Relaxed point defects in LiErW2O8 (P2/c)

Each is one defect in a periodic cell, named by the atoms that it adds and removes. Nearby atoms may have rearranged, and its site needn't be the most stable one. Unless it was free, the lattice is the bulk crystal's, which may come from another functional.

One W vacancy (Er8Li8O64W15, charge -6), relaxed in r2SCAN:
95
Lattice="0.6107 5.8453 9.8773 -0.6107 5.8453 -9.8773 -9.939 5.8453 0.0898" pbc="T T T"
O -4.935 7.956 -8.539
Li -1.205 6.753 -7.836
Er -8.867 10.049 -7.467
O -3.451 8.084 -6.087
O -0.524 6.41 -5.959
O -5.91 9.639 -6.002
O -3.062 5.207 -5.84
O -8.075 11.106 -5.701
W -4.068 6.863 -4.96
W -8.98 12.758 -4.889
W -1.451 4.782 -4.811
W -6.437 10.723 -4.649
O -2.445 6.474 -3.941
O -4.992 5.237 -3.83
O -7.324 12.392 -3.817
O -4.826 7.864 -3.703
O -9.913 11.147 -3.698
O -4.896 11.156 -3.748
O -2.123 3.648 -3.626
O -9.704 13.818 -3.638
O -7.118 9.538 -3.541
O -2.284 9.572 -3.463
Li -3.857 4.42 -2.353
Er -1.522 7.664 -2.374
Er -0.754 1.945 -2.305
Li -8.769 10.05 -2.276
Er -6.22 13.769 -2.309
Er -6.787 7.577 -2.248
Li -3.926 9.938 -2.21
O -8.653 8.166 -1.785
O -0.653 3.914 -1.343
O -5.658 9.484 -1.256
O -7.534 5.374 -1.223
O -2.717 5.596 -1.167
O -0.555 9.339 -1.232
O -3.226 8.15 -1.074
O -8.028 13.883 -1.103
O -0.31 6.603 -0.962
O -7.797 11.202 -1.022
O -5.293 12.325 -0.936
O -5.357 6.608 -0.809
O -2.992 10.945 -0.838
W -1.278 4.988 -0.098
W -6.323 10.623 -0.052
W -1.217 10.551 -0.07
W -6.285 4.907 0
W -3.663 12.619 0.102
W -3.778 7.014 0.224
W -8.663 12.832 0.201
O -6.832 15.123 0.938
O -4.478 5.241 0.964
O -9.625 11.196 1.04
O -1.998 3.877 1.078
O -2.195 6.545 1.093
O -7.019 9.487 1.108
O -4.84 11.065 1.092
O -7.174 12.253 1.116
O -2.02 9.322 1.163
O -2.35 11.972 1.286
O -9.836 16.727 1.265
O -6.987 5.878 1.446
O -9.337 13.966 1.384
O -4.525 8.069 1.451
O -9.701 8.15 1.481
Li -1.173 7.861 2.224
Er -8.836 9.587 2.422
Li -5.946 13.126 2.368
Er -3.6 3.947 2.515
Li -6.133 7.28 2.549
Er -3.537 10.011 2.455
O -7.584 13.833 3.448
O 0.081 6.245 3.687
O -2.665 8.097 3.651
O -7.675 8.018 3.782
O -0.132 9.625 3.775
O -4.875 12.135 3.828
O -4.863 6.432 3.938
O -5.197 9.482 3.874
O -7.433 10.979 3.934
O -0.333 3.648 4.025
O -2.509 5.215 4.029
W -8.334 12.69 4.593
W -3.314 6.944 4.834
W -5.903 10.607 5.071
W -0.928 4.823 5.205
O -9.082 13.832 5.715
O -6.799 12.328 5.819
O -1.723 6.562 5.9
O -3.991 8.015 6.102
O -9.314 11.177 6.133
O -6.621 9.517 6.289
Li -8.361 10.318 7.663
O -4.728 9.618 8.634
O -0.011 6.105 8.795
O -2.197 7.827 8.848

One W vacancy (Er8Li8O64W15, charge -5, atomic moments summing to 0.8 μB), loosely relaxed in r2SCAN:
95
Lattice="0.6107 5.8453 9.8773 -0.6107 5.8453 -9.8773 -9.939 5.8453 0.0898" pbc="T T T"
O -4.937 7.951 -8.54
Li -1.259 6.725 -7.784
Er -8.876 10.069 -7.476
O -3.455 8.09 -6.082
O -0.527 6.427 -5.971
O -5.892 9.661 -6.012
O -3.052 5.219 -5.835
O -8.069 11.134 -5.721
W -4.058 6.875 -4.948
W -8.974 12.782 -4.921
W -1.444 4.794 -4.806
W -6.437 10.731 -4.658
O -2.437 6.485 -3.931
O -4.961 5.227 -3.812
O -7.324 12.415 -3.847
O -4.838 7.861 -3.691
O -9.91 11.172 -3.703
O -4.903 11.161 -3.749
O -9.684 13.835 -3.656
O -2.114 3.655 -3.621
O -7.125 9.546 -3.553
O -2.303 9.571 -3.449
Li -3.846 4.368 -2.359
Er -1.486 7.686 -2.386
Er -0.795 1.956 -2.331
Li -8.757 10.057 -2.287
Er -6.208 13.741 -2.323
Er -6.802 7.569 -2.244
Li -3.961 9.921 -2.201
O -8.683 8.159 -1.828
O -0.65 3.908 -1.324
O -7.521 5.387 -1.241
O -0.536 9.361 -1.228
O -5.699 9.452 -1.203
O -2.739 5.535 -1.137
O -3.202 8.115 -1.074
O -8.026 13.882 -1.121
O -7.801 11.209 -1.017
O -0.327 6.598 -0.948
O -5.311 12.301 -0.922
O -5.355 6.603 -0.811
O -3.001 10.932 -0.829
W -1.286 4.984 -0.092
W -1.222 10.566 -0.07
W -6.285 4.902 -0.008
W -6.362 10.605 -0.015
W -3.687 12.607 0.1
W -3.786 7.003 0.225
W -8.666 12.851 0.193
O -6.849 15.127 0.928
O -4.49 5.222 0.962
O -9.615 11.209 1.033
O -1.875 3.825 1.145
O -2.214 6.507 1.113
O -4.873 11.048 1.11
O -7.194 12.26 1.135
O -1.998 9.318 1.152
O -7.132 9.507 1.152
O -2.374 11.962 1.296
O -9.85 16.792 1.274
O -7.013 5.889 1.429
O -4.525 8.077 1.438
O -9.341 13.986 1.375
O -9.759 8.25 1.477
Li -1.171 7.863 2.208
Er -3.511 10.016 2.445
Li -5.938 13.134 2.378
Er -3.579 3.948 2.496
Li -6.134 7.288 2.543
Er -8.83 9.872 2.584
O -7.57 13.834 3.462
O 0.192 6.106 3.603
O -2.64 8.1 3.646
O -7.722 8.071 3.737
O -0.119 9.639 3.781
O -4.863 12.128 3.845
O -4.852 6.457 3.933
O -5.152 9.458 3.888
O -7.369 10.96 3.906
O -0.396 3.587 4.014
O -2.499 5.219 4.019
W -8.294 12.67 4.595
W -3.302 6.944 4.819
W -5.843 10.589 5.08
W -0.94 4.797 5.214
O -9.142 13.768 5.669
O -6.795 12.307 5.812
O -1.69 6.544 5.879
O -3.953 8.005 6.111
O -9.3 11.115 6.096
O -6.592 9.507 6.281
Li -8.343 10.315 7.661
O -4.745 9.607 8.63
O -0.038 6.13 8.793
O -2.22 7.821 8.854

One interstitial O atom (Er8Li8O65W16, charge -2), loosely relaxed in r2SCAN:
97
Lattice="0.6107 5.8453 9.8773 -0.6107 5.8453 -9.8773 -9.939 5.8453 0.0898" pbc="T T T"
O -2.703 6.599 -8.891
O -10.232 11.05 -8.859
O -7.447 9.538 -8.636
O -5.035 8.127 -8.501
Li -1.645 7.56 -7.465
Er -9.214 9.857 -7.332
O -3.324 8 -6.3
O -0.549 6.326 -6.143
O -3.179 5.16 -5.891
O -5.953 9.39 -5.943
O -8.09 11.009 -5.861
W -4.028 6.852 -5.133
W -9.001 12.692 -5.095
W -1.576 4.738 -4.78
W -6.518 10.574 -4.702
O -2.437 6.449 -4.017
O -7.374 12.299 -4.021
O -7.415 6.557 -3.866
O -4.608 8.01 -3.88
O -4.972 11.024 -3.822
O -10 11.117 -3.818
O -9.637 13.757 -3.792
O -5.052 5.405 -3.698
O -9.704 7.994 -3.734
O -2.165 9.473 -3.681
O -2.276 3.621 -3.584
O -7.23 9.517 -3.46
Er -1.426 7.665 -2.498
Er -6.198 7.713 -2.426
Li -3.858 10.244 -2.353
Er -6.554 13.431 -2.318
Li -3.791 4.063 -2.232
Li -8.591 10.012 -1.858
O -0.681 9.503 -1.299
O -0.531 3.658 -1.217
O -7.986 7.834 -1.154
O -5.488 9.605 -1.211
O -2.652 11.392 -1.228
O -7.559 11.717 -1.228
O -2.716 5.356 -1.061
O -3.144 8.015 -1.125
O -7.732 5.229 -0.976
O -0.317 6.506 -0.997
O -8.206 14.157 -0.979
O -5.315 6.426 -0.908
O -5.23 12.398 -0.933
W -6.213 4.751 -0.07
W -1.222 4.822 -0.052
W -1.298 10.715 -0.138
W -6.205 10.745 0.007
W -8.648 6.86 0.183
W -3.702 6.878 0.157
O -7.757 9.815 0.169
W -8.7 12.855 0.161
W -3.679 12.902 0.156
O -4.399 11.23 0.872
O -4.602 5.207 0.993
O -2.186 6.453 1.114
O -2.097 9.726 1.104
O -9.652 11.19 1.106
O -1.937 3.768 1.198
O -7.162 6.355 1.176
O -7.206 12.33 1.167
O -4.427 7.941 1.384
O -9.342 8.014 1.353
O -9.437 13.91 1.422
O -6.091 9.948 1.795
Er -8.237 9.861 2.326
Li -6.001 7.174 2.549
Li -1.082 7.423 2.529
Er -3.932 9.87 2.502
Er -3.678 4.069 2.592
Li -6.088 13.323 2.555
O -7.657 7.974 3.613
O -2.818 8.019 3.674
O -7.73 13.887 3.7
O -0.1 3.728 3.764
O -4.843 6.154 3.799
O -0.342 9.484 3.82
O -4.921 12.137 3.83
O 0.025 6.408 3.875
O -2.43 5.184 3.973
O -7.473 11.065 4.114
O -5.231 9.439 4.21
W -3.418 6.831 4.846
W -8.4 12.755 4.904
W -0.827 4.761 5.014
W -5.951 10.644 5.293
O -1.832 6.454 5.889
O -4.188 7.814 6.112
O -9.334 11.158 6.145
O -6.69 9.551 6.482
Er -0.825 7.609 7.451
Li -8.271 10.07 7.62
O -4.929 9.449 8.635
O -2.501 8.2 8.727
O 0.357 6.451 8.86

One interstitial O atom (Er8Li8O65W16, charge -1, atomic moments summing to 0.9 μB), loosely relaxed in r2SCAN:
97
Lattice="0.6107 5.8453 9.8773 -0.6107 5.8453 -9.8773 -9.939 5.8453 0.0898" pbc="T T T"
O -2.727 6.559 -8.836
O -10.231 11.046 -8.843
O -7.45 9.551 -8.645
O -5.013 8.133 -8.506
Li -1.638 7.482 -7.431
Er -9.199 9.867 -7.323
O -3.325 8.006 -6.278
O -0.537 6.287 -6.124
O -5.898 9.418 -5.972
O -3.146 5.154 -5.904
O -8.064 11.028 -5.87
W -4.018 6.842 -5.122
W -9 12.696 -5.071
W -1.554 4.73 -4.794
W -6.491 10.591 -4.74
O -2.421 6.441 -4.023
O -7.392 12.297 -3.995
O -4.645 7.95 -3.855
O -9.967 11.086 -3.803
O -4.969 11.055 -3.816
O -9.671 13.747 -3.782
O -5.002 5.303 -3.733
O -9.652 8.009 -3.744
O -2.264 3.626 -3.596
O -2.202 9.497 -3.636
O -7.222 9.527 -3.511
Er -1.454 7.661 -2.476
Li -3.854 4.162 -2.354
Er -6.275 7.747 -2.401
Li -3.831 10.225 -2.386
Li -8.804 10.241 -2.328
Er -6.537 13.424 -2.322
O -0.507 3.687 -1.286
O -0.659 9.489 -1.288
O -5.482 9.63 -1.212
O -2.706 11.322 -1.154
O -7.571 11.576 -1.194
O -2.707 5.374 -1.105
O -8.055 7.844 -1.141
O -3.15 8.03 -1.104
O -7.742 5.236 -0.979
O -0.303 6.506 -1.002
O -8.164 14.082 -0.966
O -5.322 6.446 -0.916
O -5.234 12.411 -0.907
W -6.217 4.762 -0.082
W -1.221 4.828 -0.113
W -1.297 10.684 -0.127
W -6.157 10.786 -0.019
W -8.675 6.862 0.213
W -3.709 6.881 0.167
W -8.704 12.833 0.207
W -3.651 12.9 0.168
O -7.673 9.733 0.328
O -4.472 11.232 0.944
O -4.597 5.208 0.981
O -1.913 3.759 1.139
O -2.186 6.431 1.103
O -2.06 9.689 1.139
O -9.64 11.17 1.08
O -7.165 6.38 1.172
O -7.197 12.31 1.179
O -9.373 8.012 1.385
O -4.404 7.952 1.399
O -9.442 13.904 1.437
O -6.185 9.829 1.711
Er -8.364 9.896 2.439
Li -6.022 7.283 2.546
Li -1.095 7.444 2.545
Er -3.85 9.859 2.526
Er -3.611 4.079 2.557
Li -6.043 13.37 2.562
O -7.694 8.001 3.641
O -2.796 8.038 3.688
O -7.695 13.882 3.695
O -0.16 3.722 3.814
O -4.859 6.218 3.826
O -0.327 9.455 3.826
O -4.9 12.112 3.831
O 0.052 6.398 3.872
O -2.439 5.214 3.993
O -5.271 9.423 4.129
O -7.47 11.058 4.116
W -3.423 6.861 4.861
W -8.372 12.75 4.894
W -0.857 4.783 5.065
W -5.927 10.614 5.281
O -1.834 6.471 5.918
O -6.774 12.367 6.007
O -4.181 7.858 6.126
O -9.345 11.175 6.167
O -6.676 9.52 6.462
Er -0.767 7.64 7.435
Li -8.274 10.104 7.605
O -4.928 9.455 8.63
O -2.453 8.164 8.747
O 0.31 6.441 8.891

One interstitial Er atom (Er9Li8O64W16, charge +3), loosely relaxed in r2SCAN:
97
Lattice="0.6107 5.8453 9.8773 -0.6107 5.8453 -9.8773 -9.939 5.8453 0.0898" pbc="T T T"
O -10.154 11.148 -8.845
O -7.515 9.75 -8.667
O -5.032 8.048 -8.5
Li -1.706 7.434 -7.354
Li -6.676 10.95 -7.357
Er -9.326 9.83 -7.31
O -3.333 8.077 -6.205
O -5.835 9.732 -6.066
O -0.587 6.381 -6.046
O -8.047 11.138 -5.941
O -3.116 5.307 -5.792
W -4.035 6.981 -4.994
W -9.061 12.746 -4.996
W -1.566 4.839 -4.704
W -6.511 10.679 -4.678
O -2.441 6.542 -3.904
O -7.437 12.32 -3.939
O -4.994 5.38 -3.768
O -9.678 7.953 -3.818
O -9.936 11.194 -3.763
O -5.02 11.234 -3.791
O -9.622 13.882 -3.753
O -4.705 8.086 -3.749
O -7.215 9.493 -3.572
O -2.294 9.578 -3.553
O -2.269 3.725 -3.517
Er -1.352 7.772 -2.467
Li -3.885 4.32 -2.441
Er -6.407 7.646 -2.398
Li -3.932 10.026 -2.427
Li -8.829 10.146 -2.392
Er -6.32 13.51 -2.432
O -0.52 3.711 -1.409
O -0.457 9.599 -1.393
O -5.578 9.491 -1.202
O -2.788 5.328 -1.056
O -7.672 5.436 -1.076
O -3.038 8.023 -1.095
O -2.739 11.143 -1.052
O -7.723 11.198 -1.052
O -8.009 13.9 -1.063
O -0.336 6.518 -1.007
O -8.086 8.083 -1.023
O -5.255 6.489 -0.902
O -5.313 12.302 -0.893
W -1.217 4.815 -0.211
W -6.203 4.854 -0.161
W -1.191 10.676 -0.191
W -6.26 10.672 -0.069
W -3.632 6.903 0.144
W -3.742 12.725 0.221
W -8.681 12.798 0.178
W -8.724 7.001 0.251
O -9.606 11.126 0.968
O -4.687 11.073 1.037
O -1.788 3.676 1.054
O -4.682 5.307 1.107
O -2.19 6.358 1.131
O -1.706 9.503 1.073
O -7.136 6.539 1.19
O -2.297 12.103 1.243
O -7.205 12.262 1.15
O -4.256 8.165 1.292
O -6.933 9.597 1.272
O -9.388 8.121 1.442
O -9.392 13.896 1.386
Li -1.061 7.355 2.435
Er -3.303 10.094 2.415
Er -3.415 3.994 2.46
Er -6.03 7.952 2.515
Li -6.054 13.21 2.528
Er -8.763 10.088 2.622
O -2.713 8.109 3.601
O 0.14 6.242 3.701
O -7.812 8.152 3.731
O -7.693 13.898 3.665
O -4.957 6.518 3.838
O -5.145 9.61 3.765
O -0.43 3.637 3.864
O -0.387 9.55 3.904
O -4.904 12.288 3.914
O -2.541 5.287 3.99
O -7.398 11.081 4
W -3.373 6.979 4.786
W -8.365 12.726 4.822
W -0.96 4.812 5.12
W -5.828 10.685 5.1
O -1.795 6.548 5.856
O -6.804 12.302 5.937
O -4.018 8.049 6.064
O -9.353 11.132 6.078
O -6.51 9.502 6.235
Er -0.793 7.723 7.411
Li -8.185 10.139 7.399
O -4.896 9.507 8.611
O -2.448 7.96 8.856
O 0.25 6.568 8.959

One interstitial Er atom (Er9Li8O64W16, charge +2, atomic moments summing to 1 μB), loosely relaxed in r2SCAN:
97
Lattice="0.6107 5.8453 9.8773 -0.6107 5.8453 -9.8773 -9.939 5.8453 0.0898" pbc="T T T"
O -10.162 11.144 -8.862
O -7.525 9.748 -8.664
O -5.022 8.055 -8.503
Li -1.701 7.417 -7.361
Li -6.671 10.935 -7.358
Er -9.326 9.866 -7.295
O -3.335 8.078 -6.226
O -0.588 6.34 -6.089
O -5.816 9.735 -6.067
O -8.029 11.126 -5.94
O -3.133 5.296 -5.809
W -4.038 6.982 -5.015
W -9.085 12.74 -4.979
W -1.573 4.842 -4.727
W -6.504 10.687 -4.677
O -2.446 6.546 -3.928
O -7.426 12.315 -3.937
O -4.994 5.381 -3.776
O -9.674 7.96 -3.814
O -4.708 8.081 -3.766
O -9.955 11.205 -3.764
O -5.013 11.248 -3.771
O -9.609 13.905 -3.72
O -7.202 9.492 -3.565
O -2.273 3.737 -3.522
O -2.296 9.581 -3.543
Er -1.364 7.754 -2.464
Li -3.89 4.337 -2.432
Er -6.396 7.643 -2.396
Li -3.922 10.035 -2.404
Li -8.824 10.163 -2.398
Er -6.326 13.504 -2.434
O -0.51 3.726 -1.402
O -0.46 9.596 -1.399
O -5.585 9.497 -1.202
O -2.763 5.344 -1.065
O -7.683 5.439 -1.088
O -3.07 8.054 -1.124
O -2.747 11.144 -1.055
O -8.002 13.905 -1.051
O -0.329 6.529 -0.988
O -8.084 8.082 -1.032
O -7.721 11.205 -1.049
O -5.27 6.476 -0.905
O -5.31 12.307 -0.892
W -1.209 4.823 -0.19
W -6.209 4.856 -0.163
W -1.196 10.671 -0.2
W -6.261 10.675 -0.063
W -3.613 6.895 0.129
W -8.724 6.993 0.235
W -3.74 12.728 0.22
W -8.678 12.807 0.192
O -9.587 11.121 0.98
O -4.686 11.078 1.038
O -1.779 3.654 1.055
O -4.695 5.29 1.099
O -1.701 9.494 1.062
O -2.19 6.314 1.17
O -7.15 6.529 1.186
O -2.295 12.097 1.234
O -7.191 12.27 1.15
O -4.245 8.169 1.326
O -6.935 9.598 1.272
O -9.395 8.112 1.422
O -9.385 13.903 1.401
Er -3.404 4.029 2.446
Li -1.067 7.353 2.438
Er -3.313 10.053 2.394
Er -6.033 7.935 2.512
Li -6.053 13.236 2.525
Er -8.76 10.05 2.64
O -2.703 8.105 3.621
O 0.135 6.241 3.71
O -7.825 8.157 3.703
O -7.701 13.903 3.665
O -4.942 6.514 3.841
O -5.148 9.608 3.765
O -0.442 3.635 3.875
O -0.396 9.527 3.897
O -4.917 12.292 3.906
O -2.538 5.286 4.011
O -7.402 11.084 3.999
W -3.372 6.978 4.803
W -8.366 12.729 4.823
W -0.958 4.812 5.132
W -5.83 10.683 5.096
O -1.788 6.552 5.873
O -6.803 12.306 5.936
O -4.019 8.057 6.074
O -9.347 11.138 6.084
O -6.507 9.506 6.238
Er -0.788 7.751 7.413
Li -8.188 10.118 7.401
O -4.905 9.502 8.604
O 0.243 6.566 8.944
O -2.445 7.962 8.852

One interstitial W atom (Er8Li8O64W17, charge +6), loosely relaxed in r2SCAN:
97
Lattice="0.6107 5.8453 9.8773 -0.6107 5.8453 -9.8773 -9.939 5.8453 0.0898" pbc="T T T"
O -10.144 11.025 -8.855
O -7.437 9.566 -8.705
O -5.002 7.966 -8.501
Li -1.693 7.508 -7.277
Er -9.131 9.776 -7.241
O -3.361 8.039 -6.282
O -0.639 6.389 -6.043
O -5.944 9.513 -5.987
O -3.177 5.264 -5.837
O -8.159 11.055 -5.793
W -4.049 6.982 -5.044
W -9.073 12.742 -5.04
W -1.583 4.835 -4.782
W -6.538 10.625 -4.72
O -7.379 12.398 -4.034
O -2.513 6.497 -3.942
O -4.629 8.18 -3.823
O -5.056 11.168 -3.76
O -10.043 11.244 -3.717
O -9.582 13.885 -3.742
O -2.302 3.715 -3.59
O -5.141 5.555 -3.633
O -2.238 9.454 -3.563
O -7.241 9.496 -3.519
Er -6.329 7.599 -2.666
Li -3.944 4.272 -2.627
Li -3.844 10.052 -2.576
Er -1.336 7.647 -2.549
Li -8.869 10.173 -2.544
Er -6.306 13.509 -2.525
O -0.435 3.547 -1.356
O -0.505 9.487 -1.331
O -2.689 5.296 -1.1
O -3.042 7.955 -1.084
O -7.653 11.181 -1.146
O -0.328 6.455 -0.957
O -2.79 11.043 -1.011
O -5.226 12.28 -0.973
O -7.971 13.841 -1.025
O -7.711 5.343 -0.909
O -5.647 9.331 -0.89
O -5.401 6.66 -0.808
O -7.735 7.911 -0.801
W -1.084 4.667 -0.17
W -6.169 4.719 -0.122
W -1.283 10.522 -0.133
W -6.203 10.972 -0.096
W -3.425 6.636 0.03
W -8.934 6.764 0.128
W -8.724 12.771 0.16
W -3.589 12.697 0.264
W -6.193 7.999 0.541
O -4.551 5.184 0.883
O -9.489 10.96 0.929
O -1.877 3.709 1.078
O -1.877 9.397 1.088
O -4.622 11.076 1.064
O -7.164 12.136 1.135
O -2.084 12.167 1.15
O -2.109 6.457 1.188
O -7.082 6.605 1.283
O -4.502 7.936 1.261
O -9.431 7.966 1.312
O -6.841 9.518 1.311
O -9.377 13.848 1.381
Er -3.649 3.982 2.535
Li -1.024 7.429 2.561
Er -3.465 9.866 2.569
Li -6.045 13.22 2.603
Er -8.692 9.909 2.689
O -2.701 7.973 3.574
O -7.722 13.785 3.63
O 0.089 6.141 3.667
O -7.772 8.056 3.665
O -0.403 3.495 3.832
O -4.887 6.302 3.842
O -0.351 9.565 3.836
O -5.145 9.577 3.937
O -4.959 12.263 3.945
O -2.522 5.143 3.975
Li -5.955 7.868 4.043
O -7.415 11.024 4.011
W -3.377 6.827 4.76
W -8.462 12.661 4.805
W -0.952 4.681 5.077
W -5.887 10.703 5.146
O -1.826 6.377 5.868
O -4.013 7.979 6.001
O -9.358 11.065 6.026
O -6.949 12.27 5.965
O -9.161 13.789 5.991
O -6.529 9.488 6.281
Er -0.922 7.726 7.265
Li -8.287 9.933 7.283
O -4.876 9.486 8.547
O 0.233 6.51 8.785
O -2.415 7.943 8.859

One interstitial W atom (Er8Li8O64W17, charge +5, atomic moments summing to 1 μB), loosely relaxed in r2SCAN:
97
Lattice="0.6107 5.8453 9.8773 -0.6107 5.8453 -9.8773 -9.939 5.8453 0.0898" pbc="T T T"
O -10.201 11.037 -8.828
O -7.456 9.569 -8.678
O -5.029 8.035 -8.503
Li -1.661 7.429 -7.253
Er -9.181 9.827 -7.232
O -3.344 8.003 -6.31
O -0.531 6.254 -6.08
O -5.936 9.383 -5.966
O -3.102 5.203 -5.883
O -8.056 11.031 -5.837
W -3.989 6.886 -5.102
W -9.003 12.683 -5.024
W -1.529 4.737 -4.774
W -6.489 10.558 -4.723
O -2.433 6.438 -3.991
O -7.366 12.291 -3.98
O -4.563 8.063 -3.862
O -9.957 11.081 -3.769
O -4.98 11.066 -3.802
O -5.101 5.452 -3.7
O -9.618 13.747 -3.717
O -2.291 3.667 -3.568
O -7.208 9.453 -3.509
O -2.252 9.482 -3.539
Er -6.278 7.564 -2.715
Li -3.863 4.329 -2.479
Er -1.418 7.665 -2.516
Li -8.832 10.093 -2.504
Li -3.806 10.122 -2.508
Er -6.4 13.574 -2.529
O -0.502 3.597 -1.337
O -0.55 9.501 -1.322
O -7.684 11.229 -1.15
O -2.78 11.165 -1.055
O -2.73 5.402 -1.043
O -0.351 6.501 -0.954
O -7.792 7.941 -0.959
O -3.079 8.028 -1.04
O -5.254 12.358 -1.002
O -8.023 13.892 -1.005
O -7.723 5.341 -0.899
O -5.646 9.407 -0.942
O -5.43 6.684 -0.827
W -1.149 4.738 -0.167
W -1.29 10.597 -0.152
W -6.181 4.742 -0.079
W -6.208 11.03 -0.13
W -8.857 6.786 0.229
W -3.505 6.797 0.163
W -8.755 12.805 0.185
W -3.607 12.778 0.255
W -6.368 8.05 0.394
O -4.559 5.228 0.904
O -9.526 11.012 0.942
O -4.627 11.139 1.026
O -1.911 3.795 1.114
O -1.952 9.525 1.096
O -7.174 12.186 1.121
O -2.113 12.271 1.143
O -2.129 6.557 1.229
O -7.047 6.524 1.271
O -4.618 7.972 1.288
O -6.878 9.577 1.26
O -9.395 8.013 1.372
O -9.41 13.879 1.408
Er -3.668 4.03 2.568
Er -3.563 9.898 2.558
Li -1.009 7.505 2.659
Er -8.715 9.925 2.68
Li -6.01 13.31 2.652
Li -5.896 7.66 3.352
O -2.77 7.98 3.597
O -7.746 13.804 3.642
O 0.112 6.11 3.682
O -7.742 8.039 3.702
O -4.827 6.162 3.808
O -0.356 9.42 3.848
O -0.359 3.454 3.892
O -5.211 9.432 3.94
O -4.884 12.127 3.858
O -2.454 5.14 3.971
O -7.399 11.016 3.984
W -3.371 6.802 4.791
W -8.435 12.654 4.814
W -0.922 4.673 5.09
W -5.884 10.626 5.117
O -1.797 6.402 5.86
O -6.889 12.261 5.91
O -4.063 7.896 6.029
O -9.134 13.747 6.034
O -9.332 11.056 6.055
O -6.609 9.527 6.318
Er -0.879 7.673 7.345
Li -8.271 10.051 7.421
O -4.892 9.518 8.576
O 0.255 6.495 8.863
O -2.432 8.038 8.857

O in place of one Li atom (Er8Li7O65W16, charge +1), loosely relaxed in r2SCAN:
96
Lattice="0.6107 5.8453 9.8773 -0.6107 5.8453 -9.8773 -9.939 5.8453 0.0898" pbc="T T T"
O -10.173 11.067 -8.84
O -7.472 9.63 -8.693
O -5.086 8.12 -8.552
O -2.5 7.318 -7.479
Er -9.175 9.92 -7.265
O -3.402 7.839 -6.429
O -0.433 6.08 -6.085
O -3.07 5.101 -5.857
O -5.77 9.458 -5.928
O -7.969 11.029 -5.847
W -4.068 6.629 -4.978
W -8.989 12.657 -5.024
W -1.455 4.668 -4.778
W -6.434 10.606 -4.717
O -2.41 6.414 -4.013
O -4.622 7.929 -3.902
O -7.393 12.304 -3.935
O -4.978 5.27 -3.839
O -9.597 8.004 -3.753
O -4.962 11.156 -3.751
O -9.737 13.7 -3.775
O -9.916 11.018 -3.732
O -2.247 3.638 -3.552
O -7.178 9.503 -3.53
O -2.267 9.544 -3.492
Er -6.436 13.554 -2.452
Li -3.832 4.235 -2.371
Er -1.485 7.626 -2.438
Er -6.375 7.687 -2.43
Li -8.798 10.095 -2.358
Li -3.87 10.134 -2.325
O -0.54 3.711 -1.324
O -5.565 9.538 -1.263
O -0.548 9.477 -1.332
O -2.684 5.489 -1.185
O -7.707 5.34 -1.062
O -8.075 8.003 -1.1
O -3.145 8.137 -1.074
O -0.299 6.559 -0.963
O -7.738 11.23 -1.048
O -8.038 13.932 -1.005
O -5.298 6.507 -0.947
O -5.335 12.393 -0.943
O -2.734 11.265 -0.84
W -1.227 4.896 -0.184
W -6.21 4.832 -0.113
W -6.294 10.638 -0.061
W -1.16 10.599 -0.118
W -3.867 12.812 0.126
W -8.674 6.937 0.224
W -3.735 6.989 0.185
W -8.669 12.816 0.248
O -4.609 5.284 0.973
O -9.6 11.133 1.042
O -4.699 11.097 0.966
O -1.956 3.867 1.067
O -7.166 6.443 1.147
O -2.218 6.507 1.093
O -6.968 9.56 1.17
O -1.849 9.574 1.177
O -7.151 12.276 1.152
O -9.373 8.096 1.335
O -4.465 8.096 1.371
O -9.37 13.932 1.439
O -2.527 12.16 1.554
Er -3.59 4.13 2.503
Li -1.062 7.5 2.535
Er -3.609 9.926 2.485
Li -6.051 13.287 2.545
Li -6.055 7.398 2.573
Er -8.709 9.822 2.568
O -2.75 8.048 3.646
O -7.748 8 3.684
O -7.662 13.86 3.673
O 0.071 6.339 3.848
O -4.886 12.026 3.785
O -4.866 6.301 3.862
O -0.271 9.324 3.892
O -5.287 9.42 3.89
O -0.321 3.664 3.967
O -2.477 5.225 4.044
O -7.496 11.007 4.025
W -3.405 6.909 4.837
W -8.374 12.746 4.86
W -5.953 10.572 5.07
W -0.928 4.805 5.191
O -6.752 12.306 5.899
O -1.825 6.515 5.958
O -4.097 7.995 6.084
O -9.348 11.19 6.193
O -6.649 9.514 6.317
Er -0.707 7.697 7.435
Li -8.215 10.152 7.514
O -4.886 9.522 8.603
O -2.399 8.03 8.874
O 0.238 6.472 8.974
